Relaxed structures from a DFT study of vanadium (V, which isn't a vacancy) on Ga's site in GaAs (F-43m)

They can include metastable forms and reference structures, such as a clean host or a free molecule. Learned potentials proposed many of the starting structures, and made any amorphous part.

A periodic cell (108 As, 107 Ga and 1 V atoms, net moment 2 μB), relaxed in HSE06:
216
Lattice="0 0 -17.0037 17.0042 0 0 0 -17.0043 0" pbc="T T T"
Ga 5.672 -5.672 -17.002
V 0.007 -0.006 -16.997
As 1.427 -15.576 -15.577
As 7.085 -15.587 -15.587
As 12.753 -15.586 -15.587
As 9.919 -12.753 -15.587
As 15.586 -12.753 -15.587
As 4.256 -12.748 -15.586
As 1.417 -9.919 -15.587
As 7.086 -9.918 -15.586
As 12.753 -9.919 -15.587
As 4.251 -7.086 -15.586
As 9.918 -7.086 -15.586
As 15.588 -7.085 -15.587
As 1.417 -4.251 -15.586
As 7.086 -4.251 -15.586
As 12.748 -4.256 -15.586
As 4.251 -1.417 -15.587
As 9.919 -1.417 -15.587
As 15.576 -1.427 -15.577
Ga 2.842 -17.001 -14.162
Ga 0.001 -14.163 -14.163
Ga 5.669 -14.171 -14.17
Ga 11.336 -14.17 -14.17
Ga 2.834 -11.335 -14.17
Ga 8.503 -11.336 -14.169
Ga 14.17 -11.336 -14.17
Ga 0 -8.502 -14.169
Ga 5.668 -8.502 -14.169
Ga 11.337 -8.503 -14.169
Ga 2.834 -5.668 -14.17
Ga 8.502 -5.668 -14.169
Ga 14.171 -5.669 -14.17
Ga 5.668 -2.834 -14.17
Ga 11.335 -2.834 -14.17
Ga 17.001 -2.842 -14.162
Ga 8.503 0 -14.169
Ga 14.163 -0.001 -14.163
As 9.919 -15.587 -12.753
As 15.587 -15.587 -12.752
As 7.085 -12.753 -12.753
As 12.753 -12.753 -12.753
As 4.252 -9.919 -12.753
As 9.919 -9.919 -12.752
As 15.587 -9.919 -12.753
As 1.418 -7.086 -12.753
As 7.085 -7.085 -12.752
As 12.753 -7.085 -12.753
As 4.251 -4.251 -12.753
As 9.919 -4.251 -12.753
As 1.417 -1.417 -12.753
As 7.086 -1.418 -12.753
As 4.257 -15.587 -12.747
As 1.418 -12.748 -12.748
As 15.587 -4.257 -12.746
As 12.748 -1.418 -12.748
Ga 2.834 -14.171 -11.335
Ga 8.503 -14.17 -11.335
Ga 14.17 -14.17 -11.335
Ga -0.001 -11.333 -11.332
Ga 5.669 -11.336 -11.335
Ga 11.337 -11.337 -11.336
Ga 2.835 -8.502 -11.336
Ga 8.503 -8.502 -11.335
Ga 14.17 -8.502 -11.335
Ga 0.002 -5.672 -11.332
Ga 5.668 -5.668 -11.336
Ga 11.336 -5.668 -11.335
Ga 2.834 -2.834 -11.336
Ga 8.502 -2.835 -11.336
Ga 14.171 -2.834 -11.335
Ga 0.001 -0.001 -11.336
Ga 5.672 -0.002 -11.332
Ga 11.334 0.001 -11.332
As 1.417 -15.587 -9.919
As 7.087 -15.587 -9.917
As 12.753 -15.587 -9.918
As 4.251 -12.753 -9.919
As 9.919 -12.753 -9.919
As 15.587 -12.753 -9.918
As 1.418 -9.918 -9.918
As 7.085 -9.919 -9.919
As 12.753 -9.919 -9.919
As 4.252 -7.085 -9.919
As 9.919 -7.085 -9.919
As 15.587 -7.087 -9.917
As 1.418 -4.251 -9.918
As 7.085 -4.251 -9.919
As 12.753 -4.251 -9.919
As 4.251 -1.418 -9.918
As 9.918 -1.418 -9.918
As 15.587 -1.417 -9.919
Ga 0 -14.17 -8.502
Ga 5.669 -14.17 -8.502
Ga 11.336 -14.17 -8.501
Ga 2.835 -11.337 -8.501
Ga 8.503 -11.336 -8.502
Ga 14.17 -11.336 -8.501
Ga 0 -8.503 -8.501
Ga 5.669 -8.502 -8.502
Ga 11.336 -8.502 -8.502
Ga 2.835 -5.668 -8.502
Ga 8.502 -5.668 -8.502
Ga 14.17 -5.669 -8.502
Ga 0 -2.835 -8.502
Ga 5.668 -2.835 -8.502
Ga 11.337 -2.835 -8.501
Ga 2.835 0 -8.502
Ga 8.503 0 -8.501
Ga 14.17 0 -8.502
As 4.251 -15.587 -7.085
As 9.918 -15.587 -7.086
As 15.587 -15.587 -7.085
As 1.417 -12.753 -7.085
As 7.085 -12.753 -7.085
As 12.753 -12.753 -7.085
As 4.252 -9.919 -7.085
As 9.919 -9.919 -7.085
As 15.587 -9.918 -7.086
As 1.418 -7.086 -7.086
As 7.085 -7.085 -7.085
As 12.753 -7.085 -7.085
As 4.251 -4.251 -7.085
As 9.919 -4.251 -7.085
As 15.587 -4.251 -7.085
As 1.417 -1.417 -7.085
As 7.086 -1.418 -7.086
As 12.753 -1.417 -7.085
Ga 2.834 -14.17 -5.668
Ga 8.503 -14.17 -5.668
Ga 14.171 -14.171 -5.668
Ga 0.001 -11.334 -5.67
Ga 5.668 -11.337 -5.667
Ga 11.337 -11.336 -5.668
Ga 2.835 -8.503 -5.668
Ga 8.503 -8.502 -5.668
Ga 14.17 -8.503 -5.668
Ga -0.001 -5.672 -5.671
Ga 5.669 -5.668 -5.668
Ga 11.337 -5.668 -5.667
Ga 2.834 -2.834 -5.669
Ga 8.503 -2.835 -5.668
Ga 14.17 -2.834 -5.668
Ga 0.001 0 -5.667
Ga 5.672 0.002 -5.671
Ga 11.334 -0.001 -5.67
As 1.417 -15.586 -4.251
As 7.086 -15.587 -4.251
As 12.749 -15.587 -4.255
As 4.251 -12.753 -4.251
As 9.919 -12.753 -4.251
As 15.587 -12.749 -4.256
As 1.417 -9.919 -4.251
As 7.085 -9.919 -4.251
As 12.753 -9.919 -4.251
As 4.251 -7.085 -4.251
As 9.919 -7.085 -4.251
As 15.587 -7.086 -4.251
As 1.418 -4.256 -4.256
As 7.085 -4.251 -4.251
As 12.753 -4.251 -4.251
As 4.256 -1.418 -4.257
As 9.919 -1.417 -4.251
As 15.586 -1.417 -4.251
Ga 14.166 -17 -2.839
Ga 5.669 -14.17 -2.834
Ga 11.336 -14.171 -2.834
Ga 17 -14.165 -2.839
Ga 2.834 -11.336 -2.834
Ga 8.503 -11.336 -2.834
Ga 14.171 -11.336 -2.834
Ga 0 -8.502 -2.834
Ga 5.669 -8.502 -2.834
Ga 11.336 -8.503 -2.834
Ga 2.834 -5.669 -2.833
Ga 8.502 -5.669 -2.834
Ga 14.17 -5.669 -2.834
Ga 0.001 -2.841 -2.841
Ga 5.669 -2.834 -2.833
Ga 11.336 -2.834 -2.834
Ga 2.841 -0.001 -2.841
Ga 8.503 0 -2.834
As 4.252 -15.587 -1.417
As 9.919 -15.587 -1.417
As 15.584 -15.584 -1.421
As 1.417 -12.753 -1.418
As 7.086 -12.753 -1.418
As 12.749 -12.749 -1.418
As 4.251 -9.919 -1.418
As 9.918 -9.918 -1.417
As 15.588 -9.919 -1.417
As 1.417 -7.085 -1.417
As 7.087 -7.087 -1.417
As 12.753 -7.086 -1.418
As 4.258 -4.257 -1.418
As 9.919 -4.251 -1.418
As 15.587 -4.252 -1.417
As 1.427 -1.427 -1.428
As 7.085 -1.417 -1.417
As 12.753 -1.417 -1.418
Ga 2.841 -14.163 0.001
Ga 8.503 -14.17 0
Ga 14.165 -14.165 -0.004
Ga 0.001 -11.337 0
Ga 5.672 -11.333 -0.001
Ga 11.334 -11.334 0.001
Ga 2.835 -8.502 0
Ga 8.503 -8.503 0
Ga 14.17 -8.502 0
Ga 0.001 -5.668 0.001
Ga 11.334 -5.672 -0.001
Ga 2.842 -2.842 -0.003
Ga 8.502 -2.835 0
Ga 14.163 -2.841 0.001
Ga 5.668 -0.001 0.001
Ga 11.337 0 0

A periodic cell (108 As, 107 Ga and 1 V atoms, charge -1, net moment 3 μB), relaxed in HSE06:
216
Lattice="0 0 -17.0037 17.0042 0 0 0 -17.0043 0" pbc="T T T"
Ga 2.82 -14.192 -16.966
Ga 5.669 -11.336 -17.002
Ga 0.002 -5.657 -17.002
Ga 11.336 -5.669 -17.002
Ga 14.192 -2.821 -16.966
Ga 5.657 -0.002 -17.002
As 1.428 -15.626 -15.576
As 7.083 -15.588 -15.587
As 12.767 -15.592 -15.588
As 9.92 -12.753 -15.587
As 15.592 -12.766 -15.588
As 4.255 -12.749 -15.588
As 1.415 -9.923 -15.588
As 7.087 -9.918 -15.586
As 12.753 -9.92 -15.587
As 4.253 -7.087 -15.586
As 9.918 -7.087 -15.586
As 15.588 -7.083 -15.587
As 7.087 -4.252 -15.586
As 12.749 -4.255 -15.588
As 1.421 -4.247 -15.583
As 4.247 -1.421 -15.583
As 9.923 -1.415 -15.588
As 15.626 -1.429 -15.575
Ga 2.843 -16.988 -14.16
Ga 0.038 -14.192 -14.183
Ga 5.666 -14.171 -14.167
Ga 11.345 -14.179 -14.177
Ga 2.835 -11.34 -14.169
Ga 8.503 -11.339 -14.17
Ga 14.179 -11.345 -14.177
Ga 0.001 -8.503 -14.171
Ga 5.668 -8.504 -14.169
Ga 11.339 -8.503 -14.17
Ga 2.831 -5.666 -14.173
Ga 8.503 -5.668 -14.169
Ga 14.171 -5.667 -14.167
Ga 5.666 -2.831 -14.173
Ga 11.34 -2.835 -14.169
Ga 16.988 -2.844 -14.16
Ga 8.503 -0.001 -14.171
Ga 14.192 -0.037 -14.183
As 9.921 -15.587 -12.755
As 15.59 -15.59 -12.765
As 7.086 -12.752 -12.753
As 12.756 -12.756 -12.756
As 4.251 -9.92 -12.753
As 9.919 -9.919 -12.754
As 15.587 -9.921 -12.754
As 1.418 -7.087 -12.751
As 7.085 -7.085 -12.753
As 12.752 -7.086 -12.753
As 4.251 -4.251 -12.753
As 9.92 -4.251 -12.753
As 1.421 -1.421 -12.757
As 7.087 -1.418 -12.751
As 4.268 -15.589 -12.736
As 1.416 -12.749 -12.748
As 15.589 -4.268 -12.736
As 12.749 -1.416 -12.749
Ga 2.837 -14.171 -11.337
Ga 8.503 -14.171 -11.338
Ga 14.179 -14.179 -11.345
Ga 0.002 -11.336 -11.335
Ga 5.668 -11.337 -11.336
Ga 11.338 -11.339 -11.341
Ga 2.834 -8.504 -11.336
Ga 8.502 -8.502 -11.337
Ga 14.171 -8.503 -11.338
Ga 0 -5.677 -11.327
Ga 5.667 -5.667 -11.337
Ga 11.337 -5.668 -11.336
Ga 2.831 -2.831 -11.338
Ga 8.503 -2.834 -11.336
Ga 14.171 -2.837 -11.337
Ga 0.002 -0.002 -11.346
Ga 5.676 0 -11.328
Ga 11.336 -0.002 -11.335
As 1.416 -15.588 -9.921
As 7.088 -15.585 -9.916
As 12.754 -15.587 -9.921
As 4.251 -12.752 -9.918
As 9.918 -12.751 -9.923
As 15.587 -12.754 -9.921
As 1.418 -9.918 -9.917
As 7.084 -9.919 -9.92
As 12.751 -9.918 -9.923
As 4.251 -7.085 -9.919
As 9.918 -7.084 -9.92
As 15.585 -7.088 -9.916
As 1.418 -4.253 -9.917
As 7.085 -4.251 -9.919
As 12.752 -4.251 -9.918
As 4.252 -1.418 -9.917
As 9.918 -1.418 -9.917
As 15.588 -1.416 -9.921
Ga 0.001 -14.171 -8.502
Ga 5.666 -14.171 -8.501
Ga 11.336 -14.17 -8.507
Ga 2.834 -11.339 -8.501
Ga 8.501 -11.337 -8.503
Ga 14.17 -11.336 -8.507
Ga 0.001 -8.498 -8.506
Ga 5.667 -8.502 -8.502
Ga 11.337 -8.501 -8.503
Ga 2.834 -5.668 -8.501
Ga 8.502 -5.667 -8.502
Ga 14.171 -5.666 -8.501
Ga 0.001 -2.833 -8.501
Ga 5.668 -2.834 -8.501
Ga 11.339 -2.834 -8.501
Ga 2.833 -0.001 -8.501
Ga 8.498 -0.001 -8.506
Ga 14.171 -0.001 -8.502
As 4.25 -15.587 -7.084
As 9.906 -15.582 -7.098
As 15.587 -15.587 -7.084
As 1.417 -12.753 -7.084
As 7.081 -12.751 -7.086
As 12.749 -12.749 -7.092
As 4.249 -9.919 -7.085
As 9.917 -9.917 -7.087
As 15.582 -9.906 -7.098
As 1.417 -7.087 -7.086
As 7.084 -7.084 -7.086
As 12.751 -7.081 -7.086
As 4.251 -4.251 -7.085
As 9.919 -4.25 -7.085
As 15.587 -4.25 -7.083
As 1.415 -1.415 -7.082
As 7.087 -1.418 -7.086
As 12.753 -1.417 -7.084
Ga 11.315 -17.002 -5.689
Ga 17.002 -17.002 -5.658
Ga 2.827 -14.179 -5.659
Ga 8.497 -14.17 -5.669
Ga 14.166 -14.166 -5.673
Ga 5.663 -11.339 -5.666
Ga 11.335 -11.335 -5.669
Ga 17.002 -11.315 -5.689
Ga 2.834 -8.503 -5.665
Ga 8.501 -8.501 -5.668
Ga 14.17 -8.497 -5.669
Ga 0.002 -5.669 -5.669
Ga 5.668 -5.668 -5.667
Ga 11.338 -5.663 -5.666
Ga 2.835 -2.835 -5.664
Ga 8.503 -2.834 -5.665
Ga 14.179 -2.827 -5.659
Ga 5.669 -0.002 -5.669
As 12.718 -15.582 -4.286
As 9.912 -12.749 -4.255
As 15.582 -12.718 -4.286
As 1.417 -9.92 -4.251
As 7.081 -9.918 -4.253
As 12.749 -9.912 -4.255
As 4.251 -7.086 -4.252
As 9.918 -7.081 -4.253
As 1.415 -4.255 -4.255
As 7.086 -4.251 -4.252
As 4.255 -1.415 -4.255
As 9.92 -1.417 -4.251
As 1.416 -15.592 -4.238
As 7.083 -15.587 -4.25
As 4.248 -12.756 -4.248
As 15.587 -7.083 -4.25
As 12.756 -4.248 -4.248
As 15.592 -1.416 -4.238
Ga 14.135 -16.985 -2.869
Ga 16.986 -14.135 -2.869
Ga 5.659 -14.179 -2.825
Ga 11.331 -14.166 -2.838
Ga 2.827 -11.345 -2.826
Ga 8.497 -11.336 -2.835
Ga 14.166 -11.331 -2.838
Ga 0.001 -8.502 -2.833
Ga 5.666 -8.503 -2.833
Ga 11.336 -8.497 -2.835
Ga 2.837 -5.667 -2.833
Ga 8.503 -5.666 -2.833
Ga 14.179 -5.659 -2.825
Ga 0.037 -2.821 -2.813
Ga 5.666 -2.836 -2.833
Ga 11.345 -2.827 -2.826
Ga 2.821 -0.037 -2.813
Ga 8.502 -0.001 -2.833
As 15.471 -15.47 -1.534
As 4.239 -15.59 -1.414
As 9.92 -15.587 -1.417
As 1.416 -12.766 -1.413
As 7.083 -12.754 -1.418
As 12.718 -12.718 -1.422
As 4.25 -9.921 -1.417
As 9.906 -9.906 -1.422
As 15.587 -9.92 -1.417
As 1.416 -7.083 -1.416
As 7.088 -7.088 -1.419
As 12.754 -7.083 -1.418
As 4.268 -4.268 -1.415
As 9.921 -4.249 -1.418
As 15.59 -4.239 -1.414
As 1.428 -1.428 -1.379
As 7.083 -1.416 -1.416
As 12.767 -1.416 -1.413
V 16.912 -16.913 -0.092
Ga 11.347 -17.002 -0.002
Ga 8.502 -14.171 0.001
Ga 14.135 -14.135 -0.019
Ga 11.315 -11.316 -0.002
Ga 17.002 -11.347 -0.002
Ga 2.833 -8.503 0.001
Ga 8.498 -8.498 0.001
Ga 14.171 -8.502 0.001
Ga 5.676 -5.676 0
Ga 2.843 -2.844 -0.017
Ga 8.503 -2.833 0.001

A periodic cell (108 As, 107 Ga and 1 V atoms, net moment 2 μB), relaxed in HSE06:
216
Lattice="0 0 -17.0037 17.0042 0 0 0 -17.0043 0" pbc="T T T"
V 0.006 -0.005 -16.998
As 1.426 -15.575 -15.578
As 7.084 -15.586 -15.588
As 12.752 -15.585 -15.588
As 9.917 -12.752 -15.588
As 15.585 -12.752 -15.588
As 4.255 -12.747 -15.587
As 1.416 -9.918 -15.588
As 7.085 -9.917 -15.587
As 12.752 -9.918 -15.588
As 4.25 -7.084 -15.587
As 9.917 -7.085 -15.587
As 15.586 -7.084 -15.588
As 7.084 -4.25 -15.587
As 12.747 -4.255 -15.587
As 1.416 -4.25 -15.588
As 4.25 -1.416 -15.588
As 9.918 -1.416 -15.588
As 15.575 -1.426 -15.578
Ga 2.841 -17 -14.163
Ga 0 -14.162 -14.164
Ga 5.668 -14.17 -14.171
Ga 11.335 -14.169 -14.171
Ga 2.833 -11.334 -14.171
Ga 8.502 -11.335 -14.17
Ga 14.169 -11.335 -14.171
Ga -0.001 -8.501 -14.17
Ga 5.667 -8.501 -14.17
Ga 11.335 -8.502 -14.17
Ga 2.833 -5.667 -14.171
Ga 8.501 -5.667 -14.17
Ga 14.17 -5.668 -14.171
Ga 5.667 -2.833 -14.171
Ga 11.334 -2.833 -14.171
Ga 17 -2.841 -14.163
Ga 8.501 0.001 -14.17
Ga 14.162 0 -14.164
As 9.918 -15.586 -12.754
As 15.586 -15.586 -12.753
As 7.084 -12.752 -12.754
As 12.752 -12.752 -12.754
As 4.25 -9.918 -12.754
As 9.918 -9.918 -12.754
As 15.586 -9.918 -12.754
As 1.417 -7.084 -12.754
As 7.084 -7.084 -12.754
As 12.752 -7.084 -12.754
As 9.918 -4.25 -12.754
As 4.25 -4.25 -12.754
As 1.416 -1.416 -12.754
As 7.084 -1.417 -12.754
As 4.256 -15.586 -12.748
As 1.417 -12.747 -12.749
As 15.586 -4.256 -12.748
As 12.747 -1.417 -12.749
Ga 11.332 -17.002 -11.334
Ga 2.833 -14.17 -11.336
Ga 8.501 -14.169 -11.337
Ga 14.169 -14.169 -11.337
Ga 5.667 -11.335 -11.337
Ga 11.336 -11.336 -11.337
Ga 17.002 -11.332 -11.334
Ga 2.834 -8.501 -11.337
Ga 8.501 -8.501 -11.337
Ga 14.169 -8.501 -11.337
Ga 0.001 -5.671 -11.333
Ga 5.667 -5.667 -11.337
Ga 11.335 -5.667 -11.337
Ga 2.833 -2.833 -11.337
Ga 8.501 -2.834 -11.337
Ga 14.17 -2.833 -11.336
Ga 0 0.001 -11.337
Ga 5.671 -0.001 -11.333
As 1.416 -15.586 -9.92
As 7.086 -15.586 -9.919
As 12.752 -15.586 -9.92
As 4.25 -12.752 -9.92
As 9.918 -12.752 -9.92
As 15.586 -12.752 -9.92
As 1.417 -9.917 -9.919
As 7.084 -9.918 -9.92
As 12.752 -9.918 -9.92
As 4.25 -7.084 -9.92
As 9.918 -7.084 -9.92
As 15.586 -7.086 -9.919
As 1.416 -4.25 -9.92
As 7.084 -4.25 -9.92
As 12.752 -4.25 -9.92
As 4.25 -1.417 -9.92
As 9.917 -1.417 -9.919
As 15.586 -1.416 -9.92
Ga -0.001 -14.169 -8.503
Ga 5.668 -14.169 -8.503
Ga 11.335 -14.169 -8.503
Ga 2.834 -11.335 -8.503
Ga 8.501 -11.335 -8.503
Ga 14.169 -11.335 -8.503
Ga -0.001 -8.502 -8.502
Ga 5.667 -8.501 -8.503
Ga 11.335 -8.501 -8.503
Ga 2.834 -5.667 -8.503
Ga 8.501 -5.667 -8.503
Ga 14.169 -5.668 -8.503
Ga -0.001 -2.834 -8.503
Ga 5.667 -2.834 -8.503
Ga 11.335 -2.834 -8.503
Ga 2.834 0.001 -8.503
Ga 8.502 0.001 -8.502
Ga 14.169 0.001 -8.503
As 4.25 -15.586 -7.087
As 9.917 -15.586 -7.087
As 15.586 -15.586 -7.086
As 1.416 -12.752 -7.087
As 7.084 -12.752 -7.086
As 12.752 -12.752 -7.086
As 4.25 -9.918 -7.086
As 9.918 -9.918 -7.086
As 15.586 -9.917 -7.087
As 1.417 -7.085 -7.087
As 7.084 -7.084 -7.086
As 12.752 -7.084 -7.086
As 4.25 -4.25 -7.086
As 9.918 -4.25 -7.086
As 15.586 -4.25 -7.087
As 1.416 -1.416 -7.087
As 7.085 -1.417 -7.087
As 12.752 -1.416 -7.087
Ga 5.67 -17.002 -5.672
Ga 2.833 -14.169 -5.669
Ga 8.502 -14.169 -5.669
Ga 14.17 -14.17 -5.669
Ga 0 -11.333 -5.671
Ga 5.667 -11.336 -5.669
Ga 11.335 -11.335 -5.669
Ga 2.834 -8.502 -5.669
Ga 8.501 -8.501 -5.669
Ga 14.169 -8.502 -5.669
Ga 5.667 -5.667 -5.669
Ga 11.336 -5.667 -5.669
Ga 17.002 -5.67 -5.672
Ga 2.833 -2.833 -5.67
Ga 8.502 -2.834 -5.669
Ga 14.169 -2.833 -5.669
Ga -0.001 0.001 -5.668
Ga 11.333 0 -5.671
As 1.416 -15.585 -4.253
As 7.085 -15.586 -4.253
As 12.748 -15.586 -4.257
As 4.25 -12.752 -4.252
As 9.918 -12.752 -4.252
As 15.585 -12.748 -4.257
As 1.416 -9.918 -4.253
As 7.084 -9.918 -4.253
As 12.752 -9.918 -4.253
As 4.25 -7.084 -4.252
As 9.918 -7.084 -4.253
As 15.586 -7.085 -4.253
As 1.417 -4.255 -4.258
As 7.084 -4.25 -4.252
As 12.752 -4.25 -4.252
As 4.255 -1.417 -4.258
As 9.918 -1.416 -4.253
As 15.585 -1.416 -4.253
Ga 14.164 -16.999 -2.84
Ga 5.667 -14.169 -2.835
Ga 11.335 -14.17 -2.835
Ga 16.999 -14.164 -2.84
Ga 2.833 -11.335 -2.835
Ga 8.502 -11.335 -2.835
Ga 14.169 -11.335 -2.835
Ga -0.001 -8.501 -2.835
Ga 5.668 -8.501 -2.835
Ga 11.335 -8.502 -2.835
Ga 2.833 -5.668 -2.835
Ga 8.501 -5.668 -2.835
Ga 14.169 -5.667 -2.835
Ga 0 -2.84 -2.842
Ga 5.668 -2.833 -2.834
Ga 11.335 -2.833 -2.835
Ga 2.84 0 -2.842
Ga 8.501 0.001 -2.835
As 4.251 -15.586 -1.419
As 9.918 -15.586 -1.418
As 15.582 -15.582 -1.422
As 1.416 -12.752 -1.419
As 7.085 -12.752 -1.419
As 12.748 -12.748 -1.419
As 4.25 -9.918 -1.419
As 9.917 -9.917 -1.419
As 15.586 -9.918 -1.418
As 1.416 -7.084 -1.418
As 7.086 -7.086 -1.419
As 12.752 -7.085 -1.419
As 4.256 -4.256 -1.419
As 9.918 -4.25 -1.419
As 15.586 -4.251 -1.419
As 1.426 -1.426 -1.429
As 7.084 -1.416 -1.418
As 12.752 -1.416 -1.419
Ga 2.84 -14.162 0
Ga 8.501 -14.169 -0.001
Ga 14.164 -14.164 -0.005
Ga -0.001 -11.336 -0.001
Ga 5.67 -11.332 -0.003
Ga 11.333 -11.333 0
Ga 2.834 -8.501 -0.001
Ga 8.502 -8.502 -0.001
Ga 14.169 -8.501 -0.001
Ga 0 -5.667 -0.001
Ga 5.671 -5.671 0.001
Ga 11.332 -5.67 -0.003
Ga 2.841 -2.841 -0.005
Ga 8.501 -2.834 -0.001
Ga 14.162 -2.84 0
Ga 5.667 0.001 -0.001
Ga 11.336 0.001 -0.001

The perfect supercell (32 As and 32 Ga atoms), relaxed in HSE06:
64
Lattice="0 0 -11.3358 11.3362 0 0 0 -11.3362 0" pbc="T T T"
As 1.417 -9.919 -9.919
As 7.085 -9.919 -9.919
As 4.251 -7.085 -9.919
As 9.919 -7.085 -9.919
As 1.417 -4.251 -9.919
As 7.085 -4.251 -9.919
As 4.251 -1.417 -9.919
As 9.919 -1.417 -9.919
Ga 0 -8.502 -8.502
Ga 5.668 -8.502 -8.502
Ga 2.834 -5.668 -8.502
Ga 8.502 -5.668 -8.502
Ga 0 -2.834 -8.502
Ga 5.668 -2.834 -8.502
Ga 2.834 0 -8.502
Ga 8.502 0 -8.502
As 4.251 -9.919 -7.085
As 9.919 -9.919 -7.085
As 1.417 -7.085 -7.085
As 7.085 -7.085 -7.085
As 4.251 -4.251 -7.085
As 9.919 -4.251 -7.085
As 1.417 -1.417 -7.085
As 7.085 -1.417 -7.085
Ga 2.834 -8.502 -5.668
Ga 8.502 -8.502 -5.668
Ga 0 -5.668 -5.668
Ga 5.668 -5.668 -5.668
Ga 2.834 -2.834 -5.668
Ga 8.502 -2.834 -5.668
Ga 0 0 -5.668
Ga 5.668 0 -5.668
As 1.417 -9.919 -4.251
As 7.085 -9.919 -4.251
As 4.251 -7.085 -4.251
As 9.919 -7.085 -4.251
As 1.417 -4.251 -4.251
As 7.085 -4.251 -4.251
As 4.251 -1.417 -4.251
As 9.919 -1.417 -4.251
Ga 0 -8.502 -2.834
Ga 5.668 -8.502 -2.834
Ga 2.834 -5.668 -2.834
Ga 8.502 -5.668 -2.834
Ga 0 -2.834 -2.834
Ga 5.668 -2.834 -2.834
Ga 2.834 0 -2.834
Ga 8.502 0 -2.834
As 4.251 -9.919 -1.417
As 9.919 -9.919 -1.417
As 1.417 -7.085 -1.417
As 7.085 -7.085 -1.417
As 4.251 -4.251 -1.417
As 9.919 -4.251 -1.417
As 1.417 -1.417 -1.417
As 7.085 -1.417 -1.417
Ga 2.834 -8.502 0
Ga 8.502 -8.502 0
Ga 0 -5.668 0
Ga 5.668 -5.668 0
Ga 2.834 -2.834 0
Ga 8.502 -2.834 0
Ga 0 0 0
Ga 5.668 0 0
